Relaxed crystal structures

CeMnSn (C2/m), relaxed in r2SCAN:
{"group": "C2/m", "cell": {"a": 11.951, "b": 4.713, "c": 4.806, "beta": 109.35}, "sites": [["Ce", "4i", 0.1338, 0, 0.3641], ["Mn", "4i", 0.1869, 0, 0.814], ["Sn", "4i", 0.4102, 0, 0.1637]]}

Pu11Ru4Sn9 (Cmmm), relaxed in r2SCAN:
{"group": "Cmmm", "cell": {"a": 13.908, "b": 21.06, "c": 3.995}, "sites": [["Pu", "2a", 0, 0, 0], ["Pu", "4g", 0.3164, 0, 0], ["Pu", "4i", 0, 0.1558, 0], ["Pu", "4i", 0, 0.3736, 0], ["Pu", "8p", 0.2456, 0.1703, 0], ["Ru", "8q", 0.1476, 0.3943, 0.5], ["Sn", "2c", 0.5, 0, 0.5], ["Sn", "8q", 0.1059, 0.2615, 0.5], ["Sn", "8q", 0.1521, 0.0706, 0.5]]}

U3TiSn5 (P63/mcm), relaxed in r2SCAN:
{"group": "P6_3/mcm", "cell": {"a": 9.258, "c": 6.116}, "sites": [["U", "6g", 0.39, 0, 0.25], ["Ti", "2b", 0, 0, 0], ["Sn", "4d", "1/3", "2/3", 0], ["Sn", "6g", 0.7399, 0, 0.25]]}

Eu2ZnSn3 (P63/mmc), relaxed in r2SCAN:
{"group": "P6_3/mmc", "cell": {"a": 4.602, "c": 18.678}, "sites": [["Eu", "4e", 0, 0, 0.1348], ["Zn", "2c", "1/3", "2/3", 0.25], ["Sn", "2d", "1/3", "2/3", 0.75], ["Sn", "4f", "1/3", "2/3", 0.0318]]}

PaSnSb (I4/mmm), relaxed in r2SCAN:
{"group": "I4/mmm", "cell": {"a": 4.31, "c": 17.489}, "sites": [["Pa", "4e", 0, 0, 0.1377], ["Sn", "4c", 0, 0.5, 0], ["Sb", "4e", 0, 0, 0.3187]]}

CaGd2Ni2Sn7 (Cmmm), relaxed in r2SCAN:
{"group": "Cmmm", "cell": {"a": 4.553, "b": 27.568, "c": 4.483}, "sites": [["Ca", "2a", 0, 0, 0], ["Gd", "4j", 0, 0.3157, 0.5], ["Ni", "4i", 0, 0.1306, 0], ["Sn", "2c", 0.5, 0, 0.5], ["Sn", "4i", 0, 0.2191, 0], ["Sn", "4i", 0, 0.4095, 0], ["Sn", "4j", 0, 0.0889, 0.5]]}
